Relaxed structures: P-3m1 Pr2O2Se(01-11) on Immm Sr2PdO3(001)

3 cells of Pr2O2Se(01-11) on 7 of Sr2PdO3(001), with [1-213] along [2-10]; the film is strained by +3.8% and −0.8% in the plane and −0.9% along its normal. The learned potential PET-MAD placed the film on the substrate, for up to three pairs of terminations. DFT then relaxed up to 6 Å on each side of the interface, with the rest of the substrate held and the rest of the film rigid, and the same atoms of each slab alone.

The interface (120 O, 28 Pd, 36 Pr, 18 Se and 56 Sr atoms), relaxed in r2SCAN+rVV10:
258
Lattice="-7.0367 3.9924 0 -3.5184 -11.9773 0 0 0 56" pbc="T T F"
O -5.276 -9.981 6.873
O -8.794 -5.989 6.873
O -5.276 -5.989 6.873
O -8.794 -1.996 6.873
O -5.276 -1.996 6.873
O -1.757 -1.996 6.873
O -5.276 1.996 6.873
Sr -7.04 -7.987 7.012
Sr -3.522 -7.987 7.012
Sr -7.04 -3.994 7.012
Sr -3.522 -3.994 7.012
Sr -7.04 -0.002 7.012
Sr -3.522 -0.002 7.012
Sr -0.003 -0.002 7.012
O -8.802 -7.986 8.829
O -5.284 -7.986 8.829
O -8.802 -3.994 8.829
O -5.284 -3.994 8.829
O -1.766 -3.994 8.829
O -5.284 -0.001 8.829
O -1.766 -0.001 8.829
Pd -5.275 -9.983 8.911
Pd -8.794 -5.991 8.911
Pd -5.275 -5.991 8.911
Pd -8.794 -1.998 8.911
Pd -5.275 -1.998 8.911
Pd -1.757 -1.998 8.911
Pd -5.275 1.994 8.911
Sr -7.039 -7.985 10.775
Sr -3.521 -7.985 10.775
Sr -7.039 -3.993 10.775
Sr -3.521 -3.993 10.775
Sr -7.039 0 10.775
Sr -3.521 0 10.775
Sr -0.003 0 10.775
O -5.276 -9.982 10.96
O -8.795 -5.99 10.96
O -5.276 -5.99 10.96
O -8.795 -1.998 10.96
O -5.276 -1.998 10.96
O -1.758 -1.998 10.96
O -5.276 1.995 10.96
O -7.037 -7.985 13.239
O -3.518 -7.985 13.239
O -7.037 -3.992 13.239
O -3.518 -3.992 13.239
O -7.037 0 13.239
O -3.518 0 13.239
O 0 0 13.239
Sr -5.277 -9.981 13.409
Sr -8.796 -5.989 13.409
Sr -5.277 -5.989 13.409
Sr -1.759 -5.989 13.409
Sr -5.277 -1.996 13.409
Sr -1.759 -1.996 13.409
Sr -5.278 1.996 13.409
O -3.518 -9.981 15.288
Pd -7.037 -7.985 15.288
Pd -3.518 -7.985 15.288
O -7.037 -5.989 15.288
O -3.518 -5.989 15.288
Pd -7.037 -3.992 15.288
Pd -3.518 -3.992 15.288
O -7.037 -1.996 15.288
O -3.518 -1.996 15.288
Pd -7.037 0 15.288
Pd -3.518 0 15.288
Pd 0 0 15.288
O -7.037 1.996 15.288
O -3.518 1.996 15.288
Sr -5.277 -9.981 17.167
Sr -8.796 -5.989 17.167
Sr -5.277 -5.989 17.167
Sr -1.759 -5.989 17.167
Sr -5.277 -1.996 17.167
Sr -1.759 -1.996 17.167
Sr -5.278 1.996 17.167
O -7.037 -7.985 17.337
O -3.518 -7.985 17.337
O -7.037 -3.992 17.337
O -3.518 -3.992 17.337
O -7.037 0 17.337
O -3.518 0 17.337
O 0 0 17.337
O -5.277 -9.981 19.629
O -8.796 -5.989 19.629
O -5.277 -5.989 19.629
O -1.759 -5.989 19.629
O -5.277 -1.996 19.629
O -1.759 -1.996 19.629
O -5.278 1.996 19.629
Sr -7.037 -7.985 19.798
Sr -3.518 -7.985 19.798
Sr -7.037 -3.992 19.798
Sr -3.518 -3.992 19.798
Sr -7.037 0 19.798
Sr -3.518 0 19.798
Sr 0 0 19.798
Pd -5.277 -9.981 21.678
O -8.796 -7.985 21.678
O -5.277 -7.985 21.678
Pd -8.796 -5.989 21.678
Pd -5.277 -5.989 21.678
Pd -1.759 -5.989 21.678
O -8.796 -3.992 21.678
O -5.277 -3.992 21.678
O -1.759 -3.992 21.678
Pd -5.277 -1.996 21.678
Pd -1.759 -1.996 21.678
O -5.277 0 21.678
O -1.759 0 21.678
Pd -5.278 1.996 21.678
Sr -7.037 -7.985 23.557
Sr -3.518 -7.985 23.557
Sr -7.037 -3.992 23.557
Sr -3.518 -3.992 23.557
Sr -7.037 0 23.557
Sr -3.518 0 23.557
Sr 0 0 23.557
O -5.277 -9.981 23.727
O -8.796 -5.989 23.727
O -5.277 -5.989 23.727
O -1.759 -5.989 23.727
O -5.277 -1.996 23.727
O -1.759 -1.996 23.727
O -5.278 1.996 23.727
O -7.051 -7.98 26.003
O -3.496 -7.982 25.957
O -7.043 -3.996 26.016
O -3.499 -3.955 26.006
O -7.026 3.966 26.047
O -7.032 0.003 26.057
O -3.518 -0.03 26.061
Sr -5.224 -9.979 26.172
Sr -8.761 -6.004 26.168
Sr -5.264 -5.992 26.165
Sr -1.792 -5.982 26.169
Sr -5.327 -1.996 26.196
Sr -1.801 -1.985 26.193
Sr -5.274 1.989 26.182
O -6.943 -9.988 27.949
O -3.439 -9.995 28.032
Pd -3.446 -7.972 28.018
O -3.577 -5.954 28.045
Pd -10.455 -8.014 28.105
Pd -6.997 -8.011 28.068
O -6.896 -6.009 28.058
Pd -7.13 -4.029 28.067
Pd -3.534 -3.933 28.066
O -7.176 -2.014 28.078
O -3.739 -1.957 28.133
Pd -7.071 -0.011 28.107
Pd -3.469 0.017 28.126
O -7.191 1.98 28.089
Sr -5.129 -9.903 29.913
Sr -8.708 -6.091 29.906
Sr -5.233 -5.97 29.882
Sr -1.881 -5.939 29.921
Sr -5.481 -2.104 29.923
Sr -5.248 1.888 29.859
O -3.451 -7.949 30.009
Sr -1.835 -1.922 29.971
O -6.891 -8.057 30.104
O -7.185 -4.08 30.12
O -3.65 -3.911 30.105
O -10.337 -8.044 30.192
O -7.116 -0.037 30.199
O -3.419 0.116 30.234
O -7.915 -6.406 32.318
O -6.465 -2.41 32.261
O -5.484 1.582 32.26
Pr -8.059 -4.134 32.749
Pr -6.981 -0.174 32.733
Pr -9.481 -8.161 32.774
Se -2.922 -5.701 32.848
Se -4.171 -9.616 32.851
Se -1.757 -1.677 32.955
Pr -3.442 0.883 33.067
Pr -5.883 -7.148 33.205
Pr -4.488 -3.109 33.226
O -7.365 -8.782 33.886
O -6.084 -4.79 33.875
O -4.917 -0.761 33.884
O -9.93 -8.098 35.146
O -8.695 -4.109 35.118
O -7.551 -0.129 35.148
Pr -3.277 -9.823 35.855
Pr -2.083 -5.846 35.86
Pr -0.936 -1.85 35.885
Se -4.981 -7.26 36.033
Se -2.624 0.737 36.018
Se -3.8 -3.272 36.065
Pr -7.853 -8.68 36.188
Pr -6.66 -4.679 36.194
Pr -5.48 -0.668 36.179
O -8.247 -6.388 36.91
O -7.062 -2.404 36.918
O -5.9 1.596 36.92
O -3.75 -9.737 38.246
O -2.577 -5.745 38.246
O -1.404 -1.752 38.246
Pr -4.192 -7.483 38.996
Pr -3.019 -3.49 38.996
Pr -1.847 0.502 38.996
Se -7.038 -8.876 39.133
Se -5.866 -4.884 39.133
Se -4.693 -0.891 39.133
Pr -8.712 -6.282 39.267
Pr -7.539 -2.29 39.267
Pr -6.366 1.703 39.267
O -10.328 -8.02 40.02
O -9.155 -4.028 40.02
O -7.982 -0.036 40.02
O -4.652 -7.351 41.348
O -3.479 -3.359 41.348
O -2.307 0.634 41.348
Pr -6.267 -9.089 42.097
Pr -5.094 -5.096 42.097
Pr -3.922 -1.104 42.097
Se -7.941 -6.49 42.234
Se -6.768 -2.498 42.234
Se -5.595 1.495 42.234
Pr -2.578 -7.888 42.369
Pr -1.405 -3.896 42.369
Pr -0.232 0.096 42.369
O -4.194 -9.627 43.122
O -3.021 -5.634 43.122
O -1.848 -1.642 43.122
O -6.727 -8.958 44.449
O -5.554 -4.965 44.449
O -4.382 -0.973 44.449
Pr -7.157 -6.686 45.178
Pr -5.984 -2.693 45.178
Pr -4.811 1.299 45.178
Se -10.025 -8.093 45.349
Se -8.852 -4.101 45.349
Se -7.679 -0.108 45.349
Pr -4.66 -9.51 45.533
Pr -3.487 -5.518 45.533
Pr -2.314 -1.525 45.533
O -5.092 -7.238 46.274
O -3.919 -3.246 46.274
O -2.746 0.747 46.274
O -7.661 -6.567 47.478
O -6.488 -2.574 47.478
O -5.315 1.418 47.478
Pr -9.212 -8.29 48.231
Pr -8.039 -4.297 48.231
Pr -6.867 -0.305 48.231
Pr -5.612 -7.126 48.615
Pr -4.439 -3.133 48.615
Pr -3.266 0.859 48.615
Se -3.834 -9.715 48.672
Se -2.661 -5.722 48.672
Se -1.488 -1.73 48.672
O -7.195 -8.848 49.111
O -6.022 -4.856 49.111
O -4.849 -0.863 49.111

The strained slab of P-3m1 Pr2O2Se(01-11) alone (36 O, 36 Pr and 18 Se atoms), relaxed in r2SCAN+rVV10:
90
Lattice="-7.0367 3.9924 0 -3.5184 -11.9773 0 0 0 30.24" pbc="T T F"
O -7.75 -6.53 6.751
O -6.577 -2.537 6.751
O -5.404 1.455 6.751
Se -4.072 -9.657 7.201
Se -2.899 -5.664 7.201
Se -1.727 -1.672 7.201
Pr -9.312 -8.253 7.269
Pr -8.14 -4.261 7.269
Pr -6.967 -0.269 7.269
Pr -5.717 -7.092 7.644
Pr -4.544 -3.1 7.644
Pr -3.371 0.893 7.644
O -7.263 -8.813 8.382
O -6.091 -4.821 8.382
O -4.918 -0.828 8.382
O -9.873 -8.135 9.572
O -8.701 -4.142 9.572
O -7.528 -0.15 9.572
Pr -3.26 -9.855 10.288
Pr -2.088 -5.862 10.288
Pr -0.915 -1.87 10.288
Se -4.939 -7.282 10.502
Se -3.766 -3.289 10.502
Se -2.594 0.703 10.502
Pr -7.808 -8.691 10.655
Pr -6.635 -4.699 10.655
Pr -5.463 -0.706 10.655
O -8.228 -6.411 11.356
O -7.055 -2.418 11.356
O -5.883 1.574 11.356
O -3.719 -9.76 12.691
O -2.546 -5.768 12.691
O -1.373 -1.775 12.691
Pr -4.161 -7.505 13.44
Pr -2.988 -3.513 13.44
Pr -1.816 0.479 13.44
Se -7.007 -8.899 13.577
Se -5.835 -4.907 13.577
Se -4.662 -0.914 13.577
Pr -8.681 -6.305 13.712
Pr -7.508 -2.312 13.712
Pr -6.335 1.68 13.712
O -10.297 -8.043 14.465
O -9.124 -4.051 14.465
O -7.952 -0.058 14.465
O -4.621 -7.374 15.792
O -3.448 -3.382 15.792
O -2.276 0.611 15.792
Pr -6.236 -9.112 16.542
Pr -5.063 -5.119 16.542
Pr -3.891 -1.127 16.542
Se -7.91 -6.513 16.679
Se -6.737 -2.52 16.679
Se -5.564 1.472 16.679
Pr -2.546 -7.911 16.813
Pr -1.374 -3.919 16.813
Pr -0.201 0.074 16.813
O -4.163 -9.65 17.567
O -2.99 -5.657 17.567
O -1.817 -1.665 17.567
O -6.696 -8.98 18.894
O -5.523 -4.988 18.894
O -4.351 -0.996 18.894
Pr -7.126 -6.708 19.623
Pr -5.953 -2.716 19.623
Pr -4.78 1.276 19.623
Se -9.994 -8.116 19.794
Se -8.821 -4.124 19.794
Se -7.648 -0.131 19.794
Pr -4.629 -9.533 19.977
Pr -3.456 -5.541 19.977
Pr -2.283 -1.548 19.977
O -5.061 -7.261 20.719
O -3.888 -3.269 20.719
O -2.715 0.724 20.719
O -7.63 -6.589 21.922
O -6.457 -2.597 21.922
O -5.284 1.395 21.922
Pr -9.181 -8.313 22.675
Pr -8.008 -4.32 22.675
Pr -6.835 -0.328 22.675
Se -3.803 -9.738 23.117
Pr -5.581 -7.149 23.059
Se -2.63 -5.745 23.117
Pr -4.408 -3.156 23.059
Se -1.457 -1.753 23.117
Pr -3.235 0.836 23.059
O -7.164 -8.871 23.556
O -5.991 -4.879 23.556
O -4.818 -0.886 23.556
